Relaxed structures: I-42d AgAlS2(103) on I-42d CuInS2(103)

1 cell of AgAlS2(103) on 1 of CuInS2(103), with [010] along [010]; the film is strained by −0.4% and −3.7% in the plane and +2.6% along its normal. The learned potential PET-MAD placed the film on the substrate, for up to three pairs of terminations. DFT then relaxed up to 6 Å on each side of the interface, with the rest of the substrate held and the rest of the film rigid, and the same atoms of each slab alone.

The interface (14 Ag, 14 Al, 16 Cu, 16 In and 60 S atoms), relaxed in r2SCAN+rVV10:
120
Lattice="5.4971 0 0 -2.7485 9.9401 0 0 0 60.48" pbc="T T F"
S 1.615 1.602 7.627
S -1.238 7.577 8.441
In -2.329 9.812 8.577
S 4.051 3.594 9.329
In 3.095 5.795 9.557
Cu 2.523 1.773 9.653
S 1.226 9.82 10.131
Cu -0.121 7.92 10.423
S 1.232 6.123 11.083
In -0.005 3.933 11.284
S 1.545 2.067 11.721
In -0.043 0.182 12.093
S -1.378 8.098 12.37
Cu 2.752 6.288 12.821
S 3.963 4.375 13.241
Cu 2.748 2.46 13.625
S 4.123 0.678 14.097
In 0 8.57 14.392
S 1.534 6.655 14.776
In 0 4.74 15.159
S 1.374 2.693 15.454
Cu 0 0.91 15.927
S -1.534 8.935 16.311
Cu 2.748 7.02 16.694
S -1.374 5.238 17.167
In 2.748 3.19 17.462
S 4.282 1.275 17.846
In 0 9.3 18.229
S 1.374 7.253 18.524
Cu 0 5.47 18.997
S 1.215 3.555 19.381
Cu 0 1.64 19.764
S -1.374 9.798 20.237
In 2.748 7.75 20.532
S -1.215 5.835 20.916
In 2.748 3.92 21.299
S 4.123 1.873 21.594
Cu 2.748 0.09 22.067
S 1.215 8.115 22.451
Cu 0 6.2 22.834
S 1.374 4.418 23.307
In 0 2.37 23.602
S 1.534 0.455 23.985
In 2.749 8.48 24.369
S -1.374 6.433 24.664
Cu 2.748 4.65 25.137
S 3.963 2.735 25.52
Cu 2.748 0.82 25.904
S 1.374 8.978 26.377
In 0.013 6.922 26.659
S 1.555 5.019 27.077
In 0.018 3.104 27.416
S 1.368 1.046 27.733
Cu 2.747 9.198 28.216
S -1.533 7.273 28.559
Cu 2.74 5.38 29.038
S 4.155 3.597 29.422
In 2.768 1.567 29.714
S 1.51 9.57 30.118
In -0.006 7.635 30.476
S 1.391 5.625 30.904
Cu 0.037 3.787 31.271
S 1.298 1.901 31.685
Cu 5.462 0.037 32.042
S -1.599 8.002 32.324
Al 2.726 6.105 32.682
S 3.959 4.216 32.937
Al 2.699 2.38 33.399
S 4.141 0.677 33.821
Ag 0.032 8.515 34.199
S 1.545 6.546 34.548
Ag -0.135 4.66 34.977
S 1.393 2.668 35.198
Al -0.035 0.993 35.642
S -1.633 9.049 36.036
Al 2.686 7.171 36.387
S -1.42 5.505 36.942
Ag 2.718 3.4 37.203
S 4.337 1.508 37.529
Ag -0.087 9.592 37.964
S 1.334 7.512 38.145
Al -0.05 5.837 38.687
S 1.12 3.96 39.054
Al -0.05 2.082 39.411
S 1.334 0.407 39.954
Ag 2.662 8.265 40.154
S -1.172 6.399 40.555
Ag 2.671 4.531 40.965
S 4.083 2.443 41.159
Al 2.698 0.768 41.701
S 1.12 8.831 42.068
Al -0.05 6.953 42.425
S 1.334 5.278 42.968
Ag -0.087 3.196 43.168
S 1.576 1.331 43.569
Ag 2.67 9.402 43.979
S -1.415 7.314 44.173
Al 2.698 5.64 44.715
S 3.868 3.763 45.082
Al 2.699 1.884 45.439
S 4.082 0.21 45.983
Ag -0.087 8.068 46.182
S 1.576 6.202 46.584
Ag -0.078 4.334 46.994
S 1.334 2.246 47.187
Al -0.037 0.534 47.705
S -1.579 8.63 48.124
Al 2.675 6.771 48.477
S -1.391 5.109 48.989
Ag 2.736 3.002 49.163
S 4.295 1.034 49.575
S 1.302 7.148 50.219
Ag -0.312 9.252 50.285
Al -0.092 5.453 50.834
S 1.075 3.464 51.049
Al 0.422 1.343 51.062
Ag 3.196 7.63 51.851
Ag 2.854 4.473 52.253
S -1.443 9.926 52.426
S -0.842 5.852 52.853

The strained slab of I-42d AgAlS2(103) alone (14 Ag, 14 Al and 28 S atoms), relaxed in r2SCAN+rVV10:
56
Lattice="5.4971 0 0 -2.7485 9.9401 0 0 0 34.56" pbc="T T F"
S -1.458 7.799 6.727
S 3.776 4.221 7.691
Al 3.136 6.376 7.967
Ag -0.376 8.53 8.774
S 4.043 0.683 8.886
Al 3.01 2.6 8.951
S 1.533 6.691 9.503
Ag -0.269 4.868 9.669
S 1.18 2.789 10.152
Al -0.073 0.929 10.627
S -1.576 9.052 10.991
Al 2.683 7.201 11.357
S -1.408 5.513 11.881
Ag 2.678 3.415 12.083
S 4.319 1.532 12.514
Ag -0.083 9.599 12.942
S 1.334 7.512 13.119
Al -0.05 5.837 13.661
S 1.12 3.96 14.028
Al -0.05 2.082 14.385
S 1.334 0.407 14.928
Ag 2.662 8.265 15.128
S -1.172 6.399 15.529
Ag 2.671 4.531 15.939
S 4.083 2.443 16.133
Al 2.698 0.768 16.675
S 1.12 8.831 17.042
Al -0.05 6.953 17.399
S 1.334 5.278 17.942
Ag -0.087 3.196 18.142
S 1.576 1.331 18.544
Ag 2.67 9.402 18.953
S -1.415 7.314 19.147
Al 2.698 5.64 19.689
S 3.868 3.763 20.056
Al 2.699 1.884 20.414
S 4.082 0.21 20.957
Ag -0.087 8.068 21.156
S 1.576 6.202 21.558
Ag -0.078 4.334 21.968
S 1.334 2.246 22.162
Al -0.037 0.534 22.68
S -1.579 8.63 23.098
Al 2.675 6.771 23.452
S -1.391 5.109 23.963
Ag 2.736 3.002 24.138
S 4.295 1.034 24.55
S 1.302 7.148 25.194
Ag -0.312 9.252 25.259
Al -0.092 5.453 25.808
Al 0.422 1.343 26.037
S 1.075 3.464 26.023
Ag 3.196 7.63 26.825
Ag 2.854 4.473 27.227
S -1.443 9.926 27.4
S -0.842 5.852 27.827

The interface (14 Ag, 14 Al, 16 Cu, 16 In and 60 S atoms), relaxed in r2SCAN+rVV10:
120
Lattice="5.4971 0 0 -2.7485 9.9401 0 0 0 60.48" pbc="T T F"
S 1.48 9.697 7.581
Cu 2.813 1.105 8.366
S 1.555 6.146 8.355
Cu 0.409 8.055 8.702
In 0.388 4.387 9.383
S 1.416 2.138 9.583
In 5.398 0.118 9.678
S -1.375 8.059 10.084
Cu 2.554 6.288 10.39
S 3.955 4.421 10.922
Cu 2.846 2.458 11.387
S 4.157 0.634 11.807
In -0.02 8.569 12.09
S 1.538 6.65 12.457
In 0 4.74 12.872
S 1.374 2.693 13.167
Cu 0 0.91 13.64
S -1.534 8.935 14.024
Cu 2.748 7.02 14.407
S -1.374 5.238 14.88
In 2.748 3.19 15.175
S 4.282 1.275 15.559
In 0 9.3 15.942
S 1.374 7.253 16.237
Cu 0 5.47 16.71
S 1.215 3.555 17.093
Cu 0 1.64 17.477
S -1.374 9.798 17.95
In 2.748 7.75 18.245
S -1.215 5.835 18.629
In 2.748 3.92 19.012
S 4.123 1.873 19.307
Cu 2.748 0.09 19.78
S 1.215 8.115 20.163
Cu 0 6.2 20.547
S 1.374 4.418 21.02
In 0 2.37 21.315
S 1.534 0.455 21.698
In 2.749 8.48 22.082
S -1.374 6.433 22.377
Cu 2.748 4.65 22.85
S 3.963 2.735 23.233
Cu 2.748 0.82 23.617
S 1.374 8.978 24.09
In 0 6.93 24.385
S 1.534 5.015 24.768
In 0 3.1 25.152
S 1.374 1.053 25.447
Cu 2.748 9.21 25.92
S -1.538 7.291 26.291
Cu 2.772 5.367 26.67
S 4.131 3.583 27.177
In 2.771 1.521 27.436
S 1.533 9.548 27.85
In -0.042 7.649 28.242
S 1.359 5.589 28.465
Cu 0.021 3.81 29.008
S 1.232 1.891 29.358
Cu -2.716 9.89 29.769
S -1.347 8.137 30.256
In 2.681 6.205 30.461
S 4.185 4.168 30.9
In 2.762 2.088 31.274
S 4.218 0.191 31.645
S 1.135 6.472 32.32
Al -0.006 4.647 32.743
S 1.123 2.683 33.129
Al -0.1 0.71 33.475
S -1.318 9.083 33.821
Ag 2.731 7.07 34.187
S -1.235 5.056 34.58
Ag 2.678 3.166 35.114
S 4.096 1.11 35.255
Al -0.107 9.375 35.677
S 1.085 7.509 36.09
Al -0.097 5.643 36.447
S 1.272 3.952 37.012
Ag -0.079 1.835 37.262
S -1.198 9.895 37.593
Ag 2.62 8.045 38.021
S -1.459 5.952 38.21
Al 2.653 4.277 38.752
S 3.823 2.4 39.119
Al 2.654 0.522 39.476
S 1.289 8.787 40.02
Ag -0.132 6.705 40.219
S 1.532 4.839 40.621
Ag -0.123 2.971 41.031
S 1.289 0.883 41.224
Al 2.653 9.149 41.766
S -1.674 7.271 42.133
Al 2.654 5.393 42.491
S 4.037 3.718 43.034
Ag 2.617 1.637 43.233
S 1.532 9.711 43.635
Ag -0.123 7.843 44.045
S 1.289 5.755 44.239
Al -0.095 4.08 44.781
S 1.075 2.203 45.148
Al 5.402 0.325 45.505
S -1.46 8.59 46.048
Ag 2.617 6.508 46.248
S -1.217 4.642 46.649
Ag 2.626 2.774 47.059
S 4.038 0.686 47.253
Al -0.082 8.914 47.771
S 1.125 7.07 48.19
Al -0.118 5.212 48.543
S 1.313 3.55 49.054
Ag -0.058 1.442 49.229
S -1.247 9.415 49.641
S -1.491 5.588 50.285
Ag 2.392 7.692 50.351
Al 2.612 3.893 50.9
S 3.778 1.904 51.114
Al 0.377 9.724 51.128
Ag 0.403 6.07 51.917
Ag 0.061 2.914 52.319
S 1.261 8.366 52.491
S 1.862 4.292 52.918

The interface (14 Ag, 14 Al, 16 Cu, 16 In and 60 S atoms), relaxed in r2SCAN+rVV10:
120
Lattice="5.4971 0 0 -2.7485 9.9401 0 0 0 60.48" pbc="T T F"
S 1.48 9.697 7.32
Cu 2.813 1.105 8.105
S 1.555 6.146 8.094
Cu 0.409 8.055 8.441
In 0.388 4.387 9.122
S 1.416 2.138 9.322
In 5.398 0.118 9.417
S -1.375 8.059 9.823
Cu 2.554 6.288 10.129
S 3.955 4.421 10.661
Cu 2.846 2.458 11.126
S 4.157 0.634 11.546
In -0.02 8.569 11.829
S 1.538 6.65 12.196
In 0 4.74 12.612
S 1.374 2.693 12.906
Cu 0 0.91 13.379
S -1.534 8.935 13.763
Cu 2.748 7.02 14.146
S -1.374 5.238 14.619
In 2.748 3.19 14.914
S 4.282 1.275 15.298
In 0 9.3 15.681
S 1.374 7.253 15.976
Cu 0 5.47 16.449
S 1.215 3.555 16.833
Cu 0 1.64 17.216
S -1.374 9.798 17.689
In 2.748 7.75 17.984
S -1.215 5.835 18.368
In 2.748 3.92 18.751
S 4.123 1.873 19.046
Cu 2.748 0.09 19.519
S 1.215 8.115 19.902
Cu 0 6.2 20.286
S 1.374 4.418 20.759
In 0 2.37 21.054
S 1.534 0.455 21.437
In 2.749 8.48 21.821
S -1.374 6.433 22.116
Cu 2.748 4.65 22.589
S 3.963 2.735 22.972
Cu 2.748 0.82 23.356
S 1.374 8.978 23.829
In 0 6.93 24.124
S 1.534 5.015 24.507
In 0 3.1 24.891
S 1.374 1.053 25.186
Cu 2.748 9.21 25.659
S -1.543 7.282 26.028
Cu 2.721 5.381 26.451
S 4.114 3.588 26.88
In 2.762 1.532 27.185
S 1.534 9.558 27.596
In 0.001 7.635 27.935
S 1.36 5.592 28.291
Cu 0.038 3.758 28.672
S 1.232 1.857 29.101
Cu 2.713 9.935 29.54
S -1.428 8.119 29.883
In 2.771 6.07 30.288
S 4.217 4.096 30.525
In 2.741 2.183 31.044
S 4.294 0.315 31.5
Ag 0.02 8.273 31.957
S 1.492 6.304 32.38
Ag -0.208 4.401 32.77
S 1.344 2.437 33.046
Al -0.012 0.696 33.395
S -1.608 8.757 33.813
Al 2.679 6.903 34.186
S 4.049 5.218 34.75
Ag 2.718 3.095 35.047
S 4.329 1.188 35.284
Ag -0.101 9.3 35.77
S 1.322 7.225 35.944
Al -0.059 5.545 36.482
S 1.084 3.654 36.862
Al -0.081 1.762 37.185
S 1.309 0.088 37.745
Ag 2.637 7.946 37.944
S -1.197 6.081 38.346
Ag 2.646 4.213 38.756
S 4.058 2.125 38.95
Al 2.673 0.45 39.492
S 1.095 8.513 39.859
Al -0.075 6.635 40.216
S 1.309 4.96 40.759
Ag -0.112 2.878 40.959
S 1.551 1.012 41.36
Ag 2.646 9.084 41.77
S -1.439 6.996 41.964
Al 2.673 5.322 42.506
S 3.843 3.444 42.873
Al 2.674 1.566 43.23
S 1.309 9.831 43.773
Ag -0.112 7.749 43.973
S 1.551 5.884 44.375
Ag -0.103 4.016 44.784
S 1.309 1.928 44.978
Al 5.422 0.253 45.52
S -1.654 8.316 45.887
Al 2.674 6.438 46.244
S 4.057 4.763 46.788
Ag 2.637 2.681 46.987
S 4.294 0.817 47.387
Ag -0.064 8.867 47.824
S 1.312 6.76 48.026
Al -0.099 5.074 48.55
S 1.145 3.23 48.92
Al -0.092 1.408 49.283
S -1.591 9.486 49.735
Ag 2.441 7.428 50.215
S -1.247 5.608 50.395
Al 0.252 9.67 50.927
S 4.019 1.656 51.012
Ag 2.38 3.796 51.129
Al 0.367 5.903 51.938
S 1.004 8.06 52.211
S 1.219 4.443 53.16

The strained slab of I-42d AgAlS2(103) alone (14 Ag, 14 Al and 28 S atoms), relaxed in r2SCAN+rVV10:
56
Lattice="5.4971 0 0 -2.7485 9.9401 0 0 0 34.56" pbc="T T F"
S 1.874 6.411 6.744
S 1.307 2.346 7.168
Ag 0.074 7.813 7.309
Ag 0.399 4.635 7.729
Al 0.38 0.988 8.508
S -1.694 8.815 8.53
Al 2.63 6.831 8.757
Ag 2.4 3.079 9.301
S 4.033 5.138 9.366
S 4.274 1.312 10.004
Ag -0.034 9.267 10.431
S 1.334 7.166 10.6
Al -0.096 5.507 11.116
S 1.142 3.647 11.474
Al -0.061 1.798 11.883
S 1.309 0.088 12.405
Ag 2.637 7.946 12.604
S -1.197 6.081 13.006
Ag 2.646 4.213 13.416
S 4.058 2.125 13.61
Al 2.673 0.45 14.152
S 1.095 8.513 14.519
Al -0.075 6.635 14.876
S 1.309 4.96 15.419
Ag -0.112 2.878 15.619
S 1.551 1.012 16.02
Ag 2.646 9.084 16.43
S -1.439 6.996 16.624
Al 2.673 5.322 17.166
S 3.843 3.444 17.533
Al 2.674 1.566 17.89
S 1.309 9.831 18.433
Ag -0.112 7.749 18.633
S 1.551 5.884 19.035
Ag -0.103 4.016 19.445
S 1.309 1.928 19.638
Al 5.422 0.253 20.18
S -1.654 8.316 20.547
Al 2.674 6.438 20.905
S 4.057 4.763 21.448
Ag 2.637 2.681 21.647
S 4.294 0.817 22.047
Ag -0.064 8.867 22.484
S 1.312 6.76 22.686
Al -0.099 5.074 23.21
S 1.145 3.23 23.58
Al -0.092 1.408 23.944
S -1.591 9.486 24.395
Ag 2.441 7.428 24.875
S -1.247 5.608 25.055
Al 0.252 9.67 25.588
S 4.019 1.656 25.672
Ag 2.38 3.796 25.79
Al 0.367 5.903 26.598
S 1.004 8.06 26.872
S 1.219 4.443 27.82
